Relaxed structures from a DFT study of Nb4N3 (I4/mmm)

They can include metastable forms and reference structures, such as a clean host or a free molecule. Learned potentials proposed many of the starting structures, and made any amorphous part.

A crystal (3 N and 4 Nb atoms), relaxed in rev-vdW-DF2:
7
Lattice="-2.1947 2.1947 4.3144 2.1947 -2.1947 4.3144 2.1947 2.1947 -4.3144" pbc="T T T"
N 0 0 0
Nb 2.195 0 0
Nb 0 2.195 0
Nb 0 0 2.201
N 2.195 0 2.157
N 0 2.195 2.157
Nb 0 0 6.428
